Relaxed point defects in S3Sr4Sb2Mg2 (P-3m1)

Each is one defect in a periodic cell, named by the atoms that it adds and removes. Nearby atoms may have rearranged, and its site needn't be the most stable one. Unless it was free, the lattice is the bulk crystal's, which may come from another functional.

One S vacancy (Mg14S20Sb14Sr28, charge +2), loosely relaxed in r2SCAN+rVV10:
76
Lattice="8.9626 7.7619 0 -2.2407 11.6428 0 0 0 18.0173" pbc="T T T"
S 2.245 3.817 0.093
S -2.186 11.673 0.09
S 2.186 11.671 0.089
Sr -0.2 2.7 1.541
Sr 0.003 10.12 1.545
Sr 2.439 14.343 1.546
Sr 2.262 6.44 1.637
Sr 6.736 6.502 1.637
Sr 4.449 10.345 1.636
Sr 6.722 14.226 1.641
S 0.015 5.156 3.308
S 4.478 5.157 3.319
S 2.229 9.068 3.319
S 6.739 9.06 3.321
S 4.459 12.934 3.311
S 6.731 16.837 3.308
Sr -0.019 7.774 4.982
Sr 4.48 7.762 4.986
Sr 6.742 11.653 4.981
Sr 4.476 15.5 4.982
Sr 2.245 4.108 5.093
Sr 8.76 7.646 5.097
Sr 2.43 11.529 5.093
Sb 0.03 2.58 6.991
Sb -0.007 10.378 6.996
Sb 2.218 14.206 6.997
Sb 6.664 6.422 7.106
Sb 2.231 6.537 7.106
Sb 4.552 10.325 7.106
Sb 6.72 14.229 7.05
Mg -0.005 5.176 8.043
Mg 0.002 12.934 8.033
Mg 4.488 12.942 8.047
Mg 6.725 16.808 8.044
Mg 4.427 5.138 8.075
Mg 6.785 9.021 8.074
Mg 2.246 9.118 8.075
Mg 0.019 2.595 9.974
Mg 6.7 6.447 10.015
Mg 2.229 6.496 10.014
Mg 4.51 10.346 10.016
Mg -0.016 10.358 9.975
Mg 2.237 14.211 9.977
Mg 6.719 14.23 9.974
Sb -0.002 5.173 10.939
Sb 0.002 12.932 10.932
Sb 4.482 12.939 10.945
Sb 6.726 16.816 10.94
Sb 4.458 5.154 10.954
Sb 6.754 9.046 10.953
Sb 2.238 9.086 10.955
Sr 2.23 3.861 13.031
Sr 0.001 7.764 13.018
Sr 4.484 7.759 13.009
Sr -2.217 11.637 13.03
Sr 6.727 11.641 13.021
Sr 2.236 11.66 13.03
Sr 4.482 15.522 13.021
S -0.004 2.573 14.704
S 2.243 6.458 14.687
S 6.728 6.474 14.689
S 0.015 10.349 14.704
S 4.475 10.347 14.687
S 2.235 14.236 14.705
S 6.724 14.227 14.678
Sr 0.001 5.163 16.302
Sr 4.481 5.192 16.314
Sr 2.259 9.044 16.316
Sr 6.706 9.045 16.321
Sr 4.476 12.939 16.301
Sr 6.732 16.82 16.299
Sr 0 12.936 16.368
S 0.005 7.704 17.98
S 4.48 7.759 18.009
S 6.669 11.666 17.979
S 4.529 15.556 17.98

One S vacancy (Mg14S20Sb14Sr28, charge +1, atomic moments summing to 0.2 μB), loosely relaxed in r2SCAN+rVV10:
76
Lattice="8.9626 7.7619 0 -2.2407 11.6428 0 0 0 18.0173" pbc="T T T"
S 2.242 3.85 0.038
S -2.214 11.657 0.037
S 2.217 11.655 0.035
Sr -0.099 2.642 1.606
Sr 2.254 6.453 1.642
Sr 6.729 6.487 1.641
Sr 0.001 10.235 1.608
Sr 4.463 10.345 1.642
Sr 6.722 14.229 1.648
Sr 2.341 14.286 1.607
S 0.006 5.172 3.31
S 4.485 5.171 3.318
S 2.237 9.055 3.319
S 6.723 9.057 3.32
S 4.478 12.933 3.314
S 6.721 16.822 3.313
Sr 2.242 3.995 5.027
Sr 8.861 7.705 5.029
Sr -0.014 7.769 4.979
Sr 4.478 7.761 4.982
Sr 2.336 11.586 5.03
Sr 6.736 11.648 4.979
Sr 4.479 15.507 4.981
Sb 0.014 2.583 7.031
Sb -0.004 10.358 7.029
Sb 2.231 14.22 7.03
Sb 6.695 6.445 7.082
Sb 2.234 6.501 7.082
Sb 4.515 10.337 7.081
Sb 6.722 14.227 7.055
Mg -0.002 5.173 8.043
Mg 0.004 12.932 8.032
Mg 4.487 12.939 8.043
Mg 6.725 16.809 8.041
Mg 4.455 5.156 8.059
Mg 6.755 9.038 8.058
Mg 2.245 9.085 8.058
Mg 0.011 2.592 9.974
Mg 2.233 6.484 9.997
Mg 6.708 6.457 9.996
Mg 4.497 10.349 9.996
Mg -0.01 10.351 9.972
Mg 2.239 14.219 9.973
Mg 6.719 14.231 9.973
Sb -0.002 5.175 10.947
Sb 0.004 12.932 10.94
Sb 4.484 12.938 10.949
Sb 6.722 16.815 10.946
Sb 4.468 5.161 10.954
Sb 2.242 9.071 10.954
Sb 6.741 9.051 10.954
Sr 2.233 3.869 13.031
Sr 0.001 7.764 13.026
Sr 4.484 7.759 13.019
Sr -2.226 11.637 13.031
Sr 6.727 11.642 13.028
Sr 2.24 11.653 13.032
Sr 4.482 15.521 13.028
S -0.003 2.579 14.696
S 2.243 6.465 14.685
S 6.724 6.47 14.686
S 0.008 10.348 14.696
S 4.481 10.346 14.686
S 2.237 14.234 14.697
S 6.723 14.229 14.686
Sr 0.005 5.173 16.326
Sr 4.478 5.186 16.334
Sr 6.714 9.045 16.337
Sr 2.253 9.051 16.334
Sr 4.48 12.932 16.325
Sr 6.723 16.821 16.326
Sr 0.001 12.935 16.358
S 0.002 7.747 18.004
S 4.481 7.761 18.01
S 6.709 11.649 18.004
S 4.494 15.531 18.003

One Sb vacancy (Mg14S21Sb13Sr28, charge +2, atomic moments summing to 0.2 μB), relaxed in r2SCAN+rVV10:
76
Lattice="8.9626 7.7619 0 -2.2407 11.6428 0 0 0 18.0173" pbc="T T T"
S 2.242 3.889 -0.001
Sr -0.001 2.587 1.61
Sr 2.24 6.485 1.619
Sr 6.722 6.469 1.609
Sr 0.014 10.346 1.618
Sr 4.468 10.342 1.619
Sr 2.241 14.231 1.61
Sr 6.72 14.232 1.61
S -0.008 5.141 3.348
S 4.501 5.184 3.303
S 2.24 9.059 3.329
S 4.463 12.95 3.308
S 6.72 16.798 3.303
S 6.751 9.068 3.35
S -0.028 12.959 3.352
Sr 2.32 3.941 4.847
Sr 6.63 11.683 4.846
Sr 6.729 19.306 4.85
Sr -0.006 7.755 4.945
Sr 4.485 7.758 4.949
Sr 2.237 11.653 4.952
Sr 4.483 15.525 4.951
Sb 2.182 6.406 7.052
Sb 6.811 6.525 7.06
Sb 4.556 10.32 7.054
Sb -0.027 10.421 7.052
Sb 6.728 14.128 7.057
Sb 2.158 14.293 7.056
Mg 4.514 5.252 8.048
Mg 2.237 9.048 8.03
Mg 4.411 12.92 8.045
Mg -0.01 5.086 8.108
Mg 6.806 9.087 8.113
Mg -0.051 12.984 8.109
Mg 6.766 16.757 8.052
Mg 2.245 6.471 9.977
Mg 6.758 6.451 9.988
Mg -0.003 10.337 9.981
Mg 4.47 10.354 9.978
Mg 6.68 14.207 9.984
Mg 2.243 14.281 9.986
Mg 0.002 2.588 10.241
Sb -0.004 5.191 10.95
Sb 4.493 5.204 10.949
Sb 2.243 9.052 10.932
Sb 0.022 12.931 10.948
Sb 4.45 12.93 10.949
Sb 6.712 9.046 10.954
Sb 6.739 16.793 10.951
Sr 4.482 15.522 13.05
Sr 2.27 3.898 13.076
Sr 0.007 7.781 13.065
Sr 4.464 7.754 13.066
Sr 2.26 11.627 13.065
Sr 6.697 11.662 13.078
Sr 6.725 19.374 13.076
S 0.001 2.588 14.672
S 2.237 6.473 14.692
S 6.719 6.47 14.688
S 4.482 10.343 14.691
S 0.008 10.352 14.69
S 2.24 14.224 14.687
S 6.727 14.234 14.689
Sr -0.001 5.17 16.354
Sr 4.482 5.174 16.353
Sr 2.241 9.055 16.36
Sr 6.729 9.057 16.355
Sr -0.003 12.943 16.354
Sr 4.482 12.939 16.354
Sr 6.722 16.819 16.354
S 0.001 7.76 18.015
S 4.483 7.764 18.014
S -2.237 11.64 18.014
S 2.239 11.646 18.012
S 6.716 11.643 18.014
S 4.481 15.524 18.007

One Sr vacancy (Mg14S21Sb14Sr27, charge -2), relaxed in r2SCAN+rVV10:
76
Lattice="8.9626 7.7619 0 -2.2407 11.6428 0 0 0 18.0173" pbc="T T T"
Sr 2.222 6.428 1.66
Sr 6.74 6.505 1.651
Sr -0.025 10.384 1.656
Sr 4.526 10.351 1.654
Sr 2.198 14.226 1.656
Sr 6.743 14.195 1.655
S 4.478 5.15 3.328
S 2.24 9.057 3.317
S 4.504 12.943 3.33
S 6.703 16.833 3.329
S 0.003 5.342 3.392
S 6.572 8.972 3.395
S 0.145 12.848 3.394
Sr -0.005 0.076 4.851
Sr 2.176 3.839 4.85
Sr 6.79 11.609 4.852
Sr 4.444 7.731 4.985
Sr -0.009 7.804 4.984
Sr 2.28 11.628 4.985
Sr 4.48 15.523 4.966
Sb 0.002 2.586 7.059
Sb 2.224 6.444 7.076
Sb 6.741 6.465 7.062
Sb 4.506 10.344 7.076
Sb -0.008 10.372 7.078
Sb 2.233 14.248 7.06
Sb 6.711 14.212 7.062
Mg -0.013 5.167 8.035
Mg 4.49 5.186 8.035
Mg 6.738 9.043 8.034
Mg 2.244 9.051 8.028
Mg 0.009 12.949 8.035
Mg 4.469 12.933 8.033
Mg 6.734 16.803 8.035
Mg 0 2.588 9.974
Mg 2.231 6.466 9.973
Mg 6.729 6.463 9.971
Mg 4.485 10.344 9.972
Mg 0 10.355 9.974
Mg 2.241 14.242 9.97
Mg 6.708 14.226 9.972
Sb -0.008 5.169 10.962
Sb 4.482 5.183 10.963
Sb 2.244 9.054 10.957
Sb 6.732 9.051 10.963
Sb 0.003 12.945 10.962
Sb 4.474 12.929 10.96
Sb 6.731 16.813 10.963
Sr 4.483 15.521 13.037
Sr 2.24 3.893 13.062
Sr 0.007 7.751 13.058
Sr 4.488 7.768 13.058
Sr -2.224 11.636 13.063
Sr 2.235 11.642 13.059
Sr 6.714 11.636 13.064
S 0 2.585 14.705
S 2.235 6.48 14.681
S 6.735 6.479 14.662
S 0.016 10.346 14.68
S 4.475 10.335 14.68
S 2.224 14.234 14.665
S 6.726 14.214 14.665
Sr 4.51 5.197 16.357
Sr 2.242 9.054 16.374
Sr 4.448 12.946 16.356
Sr 6.728 16.781 16.357
Sr 0.005 5.094 16.487
Sr 6.786 9.098 16.491
Sr -0.07 12.967 16.488
S 2.383 3.957 17.946
S 6.585 11.729 17.946
S 6.716 19.242 17.946
S 0.016 7.744 18.007
S 4.485 7.78 18.007
S 2.22 11.636 18.008
S 4.481 15.52 18.014

One Mg vacancy (Mg13S21Sb14Sr28, charge -2), relaxed in r2SCAN+rVV10:
76
Lattice="8.9626 7.7619 0 -2.2407 11.6428 0 0 0 18.0173" pbc="T T T"
S 0.001 7.753 0.013
S 4.481 7.759 0.012
S 6.716 11.645 0.011
S 4.488 15.524 0.015
Sr 0.002 2.591 1.669
Sr 2.236 6.462 1.693
Sr 6.728 6.463 1.69
Sr -0.004 10.346 1.671
Sr 4.484 10.353 1.692
Sr 2.244 14.224 1.673
Sr 6.724 14.226 1.702
S 0 5.173 3.325
S 4.486 5.172 3.314
S 2.24 9.054 3.313
S 6.724 9.054 3.314
S -0.001 12.935 3.267
S 4.486 12.935 3.324
S 6.721 16.812 3.322
Sr 2.239 3.852 5.025
Sr 4.478 7.761 5.014
Sr -2.218 11.647 5.024
Sr 2.218 11.659 5.024
Sr 0 7.809 5.057
Sr 6.763 11.616 5.058
Sr 4.439 15.495 5.06
Sb 0.1 2.523 7.058
Sb 2.248 6.458 7.066
Sb 6.723 6.477 7.068
Sb 4.47 10.347 7.067
Sb -0.002 10.469 7.055
Sb 2.137 14.167 7.055
Sb 6.726 14.225 7.071
Mg -0.002 5.09 7.997
Mg 4.505 5.091 7.993
Mg 2.164 9.074 7.994
Mg 6.778 9.109 7.996
Mg 4.423 12.983 7.995
Mg 6.797 16.844 7.991
Mg 0.194 2.467 9.882
Mg -0.001 10.576 9.879
Mg 2.044 14.115 9.88
Mg 2.24 6.475 9.964
Mg 6.714 6.462 9.963
Mg 4.486 10.346 9.964
Mg 6.725 14.228 9.969
Sb 0.01 5.119 10.926
Sb 4.477 5.126 10.92
Sb 2.205 9.084 10.922
Sb 6.766 9.066 10.924
Sb 4.441 12.957 10.922
Sb 6.767 16.844 10.919
Sb 0.004 12.934 11.247
Sr 0.007 7.758 12.981
Sr 4.482 7.758 12.961
Sr 6.719 11.638 12.983
Sr 4.483 15.525 12.986
Sr 2.25 3.902 13.052
Sr 8.945 7.747 13.053
Sr 2.268 11.627 13.052
S -0.03 2.606 14.741
S 2.244 6.481 14.707
S 6.707 6.461 14.706
S 0 10.309 14.744
S 4.495 10.334 14.71
S 2.274 14.243 14.746
S 6.726 14.228 14.682
Sr -0.001 12.934 16.343
Sr -0.013 5.179 16.36
Sr 4.491 5.178 16.359
Sr 2.243 9.043 16.361
Sr 6.716 9.057 16.362
Sr 4.498 12.945 16.358
Sr 6.723 16.799 16.359
S 2.242 3.886 18.011
S 2.25 11.639 18.011
S 6.718 19.397 18.013

One Mg vacancy (Mg13S21Sb14Sr28, charge -1, atomic moments summing to 0.5 μB), relaxed in r2SCAN+rVV10:
76
Lattice="8.9626 7.7619 0 -2.2407 11.6428 0 0 0 18.0173" pbc="T T T"
S 2.241 3.879 0
S -0.003 7.751 0.011
S 4.483 7.757 0.017
S -2.24 11.637 -0.002
S 2.246 11.639 -0.001
S 6.722 11.649 0.009
S 4.492 15.521 0.01
Sr -0.001 2.589 1.661
Sr 2.238 6.462 1.67
Sr 6.726 6.458 1.672
Sr -0.004 10.342 1.654
Sr 4.492 10.352 1.668
Sr 2.25 14.225 1.656
Sr 6.725 14.226 1.693
S 0.006 5.184 3.326
S 4.481 5.166 3.324
S 2.244 9.05 3.31
S 6.718 9.052 3.316
S 0.005 12.929 3.267
S 4.496 12.93 3.323
S 6.717 16.813 3.331
Sr 2.261 11.639 4.946
Sr 0.001 0.004 4.97
Sr 2.224 3.853 4.977
Sr 0.002 7.812 5.004
Sr 4.477 7.759 4.995
Sr 6.781 11.619 5.031
Sr 4.441 15.483 5.013
Sb 0.124 2.487 7.067
Sb 6.696 6.444 7.067
Sb 2.211 6.468 7.062
Sb 4.489 10.362 7.059
Sb 0.032 10.555 7.083
Sb 2.084 14.105 7.079
Sb 6.732 14.275 7.074
Mg -0.03 5.077 8.016
Mg 4.446 5.089 8.023
Mg 2.196 9.099 8.019
Mg 6.772 9.099 8.009
Mg 4.43 12.99 8.016
Mg 6.784 16.899 8.031
Mg 0.195 2.459 9.896
Mg 0.015 10.55 9.936
Mg 2.066 14.114 9.926
Mg 2.223 6.474 9.974
Mg 6.701 6.458 9.976
Mg 4.502 10.351 9.971
Mg 6.732 14.239 9.985
Sb 0.004 5.112 10.924
Sb 4.464 5.128 10.922
Sb 2.223 9.078 10.925
Sb 6.769 9.062 10.923
Sb 4.452 12.959 10.926
Sb 6.761 16.851 10.928
Sb 0.007 12.93 11.245
Sr 0.006 7.755 12.993
Sr 4.486 7.759 12.976
Sr 6.722 11.637 12.994
Sr 4.481 15.525 12.995
Sr 2.238 3.898 13.073
Sr 8.946 7.753 13.075
Sr 2.269 11.629 13.072
S -0.036 2.604 14.74
S 2.246 6.485 14.697
S 6.703 6.458 14.698
S 0.003 10.303 14.738
S 4.5 10.331 14.702
S 2.279 14.248 14.738
S 6.722 14.228 14.679
Sr 0.003 12.933 16.332
Sr -0.007 5.18 16.354
Sr 4.487 5.178 16.361
Sr 2.246 9.044 16.36
Sr 6.715 9.052 16.363
Sr 4.493 12.938 16.356
Sr 6.723 16.803 16.354

One interstitial Sb atom (Mg14S21Sb15Sr28, charge +1), relaxed in r2SCAN+rVV10:
78
Lattice="8.9626 7.7619 0 -2.2407 11.6428 0 0 0 18.0173" pbc="T T T"
S 0 -0.001 -0.001
S 4.479 7.761 0.008
S 6.728 11.648 0.001
S 4.497 15.526 0.018
Sr -0.016 2.579 1.645
Sr 2.209 6.448 1.634
Sr -0.027 10.345 1.629
Sr 4.464 10.34 1.633
Sr 2.212 14.218 1.619
Sr 6.72 14.214 1.648
Sr 6.706 6.461 1.655
S -0.023 5.145 3.335
S 4.416 5.134 3.252
S 6.688 9.041 3.314
S 2.17 9.063 3.298
S -0.042 12.925 3.32
S 4.447 12.893 3.294
S 6.708 16.8 3.314
Sr -0.041 7.738 4.94
Sr 4.359 7.737 4.882
Sr 8.899 7.727 4.945
Sr 6.676 11.595 4.93
Sr 2.178 11.65 4.932
Sr 4.43 15.458 4.869
Sr 2.23 3.862 4.955
Sb 6.464 6.332 6.823
Sb 4.369 10.344 7.017
Sb 6.716 14.149 7.003
Sb 2.264 14.213 7.047
Sb -0.011 2.53 7.124
Sb 2.135 6.46 7.062
Sb -0.054 10.357 7.126
Mg 6.551 8.944 7.849
Mg 6.533 16.727 7.851
Mg 4.332 5.128 8.014
Mg 4.488 12.918 8.03
Mg -0.033 5.139 8.108
Mg 2.197 9.022 8.103
Mg 0.153 13.003 8.193
Sb -2.239 11.642 9.008
Mg 6.568 6.4 9.822
Mg 4.525 10.381 9.914
Mg 6.754 14.264 9.908
Mg 2.233 6.485 9.986
Mg 2.388 14.275 10.002
Mg 0.188 2.676 10.166
Mg 0.171 10.459 10.168
Sb 6.775 9.046 10.889
Sb 6.733 16.873 10.892
Sb 4.456 5.189 10.968
Sb 0.005 5.254 11.012
Sb 2.353 9.059 11
Sb 4.585 12.943 10.953
Sb 0.256 13.07 11.193
Sr 0.045 7.808 13.087
Sr 4.543 7.752 13.084
Sr -2.179 11.675 13.072
Sr 2.362 11.665 13.135
Sr 6.763 11.665 13.076
Sr 4.491 15.542 13.062
Sr 2.292 3.947 13.15
S 0.013 2.602 14.702
S 2.274 6.512 14.724
S 6.762 6.479 14.697
S 4.551 10.34 14.718
S 0.033 10.362 14.702
S 6.744 14.257 14.682
S 2.306 14.268 14.764
Sr 0.002 5.188 16.367
Sr 4.509 5.184 16.394
Sr 2.256 9.064 16.382
Sr 6.748 9.058 16.388
Sr 0.016 12.942 16.361
Sr 4.511 12.955 16.383
Sr 6.737 16.824 16.371
S 2.224 3.879 17.998
S -0.007 7.755 18.014
S 2.241 11.641 18.008

One interstitial Sb atom (Mg14S21Sb15Sr28, charge +3), relaxed in r2SCAN+rVV10:
78
Lattice="8.9626 7.7619 0 -2.2407 11.6428 0 0 0 18.0173" pbc="T T T"
S 2.239 3.882 0.003
S 0.001 7.762 0
S 4.481 7.757 0
S -2.241 11.64 -0.002
Sr -0.002 2.586 1.627
Sr 2.24 6.469 1.634
Sr 6.723 6.469 1.632
Sr 0.002 10.349 1.63
Sr 4.473 10.349 1.624
Sr 2.247 14.235 1.626
Sr 6.727 14.221 1.627
S 0.001 5.153 3.331
S 4.497 5.184 3.33
S 6.717 9.034 3.328
S 2.227 9.064 3.329
S 4.484 12.937 3.304
S -0.018 12.951 3.325
S 6.745 16.822 3.327
Sr 2.267 3.896 4.904
Sr 0.008 7.729 4.905
Sr 4.452 7.774 4.906
Sr -2.24 11.641 4.867
Sr 6.692 11.601 4.869
Sr 2.225 11.69 4.86
Sr 4.53 15.518 4.865
Sb 4.346 10.389 7
Sb 6.749 14.097 6.99
Sb 2.352 14.318 6.988
Sb 0.003 2.571 7.12
Sb 2.238 6.452 7.055
Sb 6.735 6.48 7.123
Sb 0.004 10.362 7.112
Mg 0.201 13.05 7.943
Mg 6.735 16.594 7.939
Mg 6.527 9.167 7.952
Mg 4.487 12.939 8.03
Mg 0.035 5.207 8.103
Mg 4.431 5.182 8.104
Mg 2.26 8.99 8.098
Sb 6.72 19.401 8.983
Mg 4.454 10.412 9.927
Mg 2.294 14.226 9.922
Mg 6.691 14.19 9.92
Mg 2.234 6.464 9.993
Mg -0.013 2.793 10.081
Mg 6.528 6.36 10.083
Mg 0.184 10.245 10.072
Sb 6.713 9.043 10.903
Sb -0.01 12.927 10.892
Sb 6.718 16.829 10.892
Sb 4.375 5.093 11.031
Sb -0.025 5.294 11.026
Sb 2.364 9.016 11.018
Sb 4.485 12.951 10.966
Sr 0.025 7.798 13.147
Sr 8.962 7.76 13.139
Sr 2.266 11.629 13.109
Sr 6.716 11.67 13.113
Sr 4.457 15.512 13.115
Sr 2.195 3.884 13.155
Sr 4.493 7.718 13.157
S -0.023 2.575 14.687
S 2.235 6.467 14.713
S 6.739 6.458 14.691
S 4.494 10.343 14.688
S 0.002 10.37 14.688
S 2.228 14.216 14.686
S 6.718 14.248 14.685
Sr -0.006 5.18 16.383
Sr 4.474 5.166 16.381
Sr 2.248 9.054 16.385
Sr 6.72 9.055 16.387
Sr -0.002 12.938 16.385
Sr 4.482 12.936 16.388
Sr 6.723 16.816 16.383
S 2.237 11.642 18.012
S 6.723 11.641 18.015
S 4.482 15.527 18.014

One interstitial Sb atom (Mg14S21Sb15Sr28, charge -1), loosely relaxed in r2SCAN+rVV10:
78
Lattice="8.9626 7.7619 0 -2.2407 11.6428 0 0 0 18.0173" pbc="T T T"
S 2.231 4.01 0.043
S 8.845 7.739 0.04
S 4.431 7.751 0.036
S 6.67 11.691 0.011
S 4.521 15.628 0.001
Sr -0.147 2.68 1.64
Sr 4.286 10.444 1.638
S 1.051 12.325 1.633
Sr 2.176 6.508 1.714
Sr 6.658 6.591 1.726
Sr 6.655 14.21 1.706
Sr -0.318 10.002 1.784
Sr 2.398 14.663 1.771
S -0.082 5.284 3.396
S 2.139 9.006 3.406
S 6.56 9.139 3.375
S 4.484 13.007 3.398
S 4.456 5.368 3.482
S 6.512 16.741 3.467
Sb -0.213 13.047 3.623
Sr 2.258 11.62 4.999
Sr 6.685 11.683 5.03
Sr 2.197 4.142 5.144
Sr 8.693 7.674 5.142
Sr -0.09 7.79 5.096
Sr 4.401 7.872 5.075
Sr 4.39 15.517 5.134
Sb -0.034 2.615 7.112
Sb -0.073 10.363 7.15
Sb 6.593 6.463 7.209
Sb 2.182 6.573 7.216
Sb 4.457 10.401 7.169
Sb 2.175 14.236 7.162
Sb 6.669 14.249 7.173
Mg -0.041 5.196 8.134
Mg 6.699 9.079 8.125
Mg -0.049 12.937 8.096
Mg 6.656 16.838 8.141
Mg 4.373 5.162 8.166
Mg 2.196 9.154 8.158
Mg 4.432 12.978 8.153
Mg -0.006 2.602 10.031
Mg -0.056 10.355 10.048
Mg 2.2 6.531 10.097
Mg 6.655 6.471 10.081
Mg 4.474 10.377 10.075
Mg 2.207 14.23 10.06
Mg 6.689 14.243 10.078
Sb -0.016 5.182 11.029
Sb 4.422 5.17 11.047
Sb 6.725 9.066 11.012
Sb -0.023 12.936 11.026
Sb 6.678 16.836 11.041
Sb 2.217 9.117 11.053
Sb 4.452 12.952 11.06
Sr 0.005 0.026 13.139
Sr 2.219 3.837 13.137
Sr -0.017 7.789 13.071
Sr 4.48 7.765 13.063
Sr 6.74 11.632 13.092
Sr 4.444 15.549 13.1
Sr 2.222 11.667 13.195
S 4.555 10.304 14.619
S 2.218 6.437 14.678
S 6.694 6.489 14.722
S 6.755 14.27 14.685
S 0.003 2.573 14.789
S -0.039 10.341 14.75
S 2.232 14.279 14.758
Sr 2.24 8.946 16.299
Sr 4.572 13.001 16.289
Sr -0.007 5.157 16.382
Sr 4.452 5.208 16.369
Sr 6.676 9.073 16.397
Sr 6.696 16.858 16.358
Sr 0.119 12.878 16.682
S 2.593 11.441 17.497
S -0.065 7.699 18.002

One interstitial Sb atom (Mg14S21Sb15Sr28, charge -3), relaxed in r2SCAN+rVV10:
78
Lattice="8.9626 7.7619 0 -2.2407 11.6428 0 0 0 18.0173" pbc="T T T"
S -2.241 11.641 -0.001
S 2.232 11.644 0.01
S 6.729 11.633 0.013
S 4.495 15.53 0.01
Sr 2.232 6.467 1.618
Sr 4.485 10.338 1.633
Sr 2.226 14.23 1.626
Sr 6.731 14.235 1.637
Sr 0.001 2.579 1.669
Sr 6.727 6.472 1.66
Sr -0.011 10.354 1.656
S 0.009 5.193 3.238
S 4.456 5.172 3.218
S 2.236 9.043 3.22
S 6.702 9.061 3.279
S 0.016 12.944 3.28
S 4.483 12.933 3.264
S 6.719 16.795 3.286
Sr 2.271 3.904 4.93
Sr 0.009 7.731 4.927
Sr 4.418 7.776 4.916
Sr 2.259 11.638 4.922
Sr 6.714 11.654 4.934
Sr 4.452 15.498 4.915
Sr 8.956 7.76 5.011
Sb 6.536 6.39 6.828
Sb 0.02 2.697 6.852
Sb 0.132 10.28 6.85
Sb 2.211 6.459 7.063
Sb 4.489 10.355 7.056
Sb 2.251 14.213 7.06
Sb 6.711 14.241 7.056
Mg 6.739 9.035 7.925
Mg 6.686 16.868 7.903
Mg -0.016 5.151 8.036
Mg 4.444 5.158 8.022
Mg 2.251 9.049 8.031
Mg 0.023 12.913 8
Mg 4.493 12.935 8.047
Sb 8.96 7.765 9.006
Mg 2.229 6.468 9.97
Mg 6.697 6.494 10.016
Mg 4.47 10.352 9.986
Mg 2.277 14.244 9.995
Mg 6.737 14.25 9.98
Mg 0.031 2.536 10.118
Mg -0.019 10.371 10.085
Sb 0.01 5.162 10.962
Sb 4.471 5.189 10.957
Sb 2.231 9.049 10.96
Sb 4.511 12.943 10.953
Sb 6.589 9.124 11.17
Sb 0.183 13.012 11.187
Sb 6.7 16.706 11.158
Sr -2.234 11.643 13.005
Sr 2.268 3.901 13.1
Sr 0.004 7.75 13.08
Sr 4.463 7.766 13.094
Sr 2.302 11.63 13.101
Sr 6.711 11.673 13.093
Sr 4.455 15.498 13.084
S 0.003 2.608 14.731
S 2.239 6.468 14.748
S 6.705 6.457 14.736
S 0.019 10.342 14.737
S 4.483 10.359 14.797
S 2.266 14.234 14.798
S 6.714 14.211 14.779
Sr 6.72 16.823 16.347
Sr -0.009 5.167 16.381
Sr 4.494 5.173 16.393
Sr 6.733 9.049 16.361
Sr 2.236 9.062 16.385
Sr -0.005 12.931 16.357
Sr 4.49 12.936 16.394
S 2.226 3.871 18.007
S -0.009 7.771 18.005
S 4.491 7.76 18.006

One interstitial Sb atom (Mg14S21Sb15Sr28, charge +2, atomic moments summing to 0.4 μB), relaxed in r2SCAN+rVV10:
78
Lattice="8.9626 7.7619 0 -2.2407 11.6428 0 0 0 18.0173" pbc="T T T"
S -0.001 -0.001 0
S 4.478 7.762 0.009
S 6.722 11.645 0.002
S 4.486 15.521 0.009
Sr -0.008 2.582 1.63
Sr 2.222 6.457 1.631
Sr 6.717 6.465 1.633
Sr -0.014 10.347 1.625
Sr 4.468 10.346 1.631
Sr 2.226 14.226 1.627
Sr 6.725 14.221 1.637
S -0.012 5.145 3.33
S 4.456 5.163 3.287
S 6.702 9.036 3.32
S 2.198 9.062 3.311
S -0.033 12.936 3.321
S 4.466 12.915 3.292
S 6.721 16.814 3.322
Sr 2.249 3.877 4.929
Sr -0.019 7.731 4.918
Sr 8.932 7.745 4.907
Sr 4.405 7.753 4.9
Sr 6.68 11.602 4.899
Sr 2.203 11.672 4.895
Sr 4.472 15.488 4.87
Sb 6.589 6.399 6.959
Sb 4.359 10.366 7.009
Sb 6.73 14.127 6.996
Sb 2.303 14.259 7.018
Sb -0.004 2.549 7.125
Sb 2.181 6.457 7.056
Sb -0.027 10.357 7.122
Mg 6.537 9.05 7.904
Mg 6.628 16.662 7.9
Mg 4.487 12.928 8.031
Mg -0.003 5.176 8.105
Mg 4.376 5.152 8.052
Mg 2.23 9.005 8.1
Mg 0.175 13.024 8.075
Sb -2.237 11.643 9.001
Mg 6.552 6.382 9.943
Mg 4.491 10.397 9.919
Mg 6.724 14.226 9.914
Mg 2.233 6.474 9.987
Mg 2.345 14.254 9.967
Mg 0.092 2.739 10.119
Mg 0.183 10.354 10.115
Sb 6.748 9.046 10.893
Sb 6.726 16.852 10.89
Sb 4.42 5.147 10.998
Sb -0.008 5.274 11.021
Sb 2.36 9.036 11.009
Sb 4.538 12.946 10.961
Sb 0.133 13.005 11.056
Sr 2.25 3.915 13.145
Sr 4.519 7.733 13.12
Sr 0.04 7.801 13.116
Sr -2.211 11.658 13.107
Sr 2.316 11.651 13.117
Sr 6.737 11.671 13.097
Sr 4.473 15.525 13.086
S -0.001 2.589 14.694
S 2.255 6.487 14.722
S 6.754 6.466 14.694
S 4.522 10.34 14.707
S 0.019 10.367 14.696
S 2.265 14.242 14.729
S 6.734 14.257 14.687
Sr -0.003 5.183 16.38
Sr 4.494 5.178 16.39
Sr 2.252 9.056 16.385
Sr 6.734 9.056 16.39
Sr 0.004 12.937 16.382
Sr 4.498 12.945 16.382
Sr 6.729 16.821 16.386
S 2.235 3.88 18.007
S -0.002 7.758 18.015
S 2.243 11.641 18.008
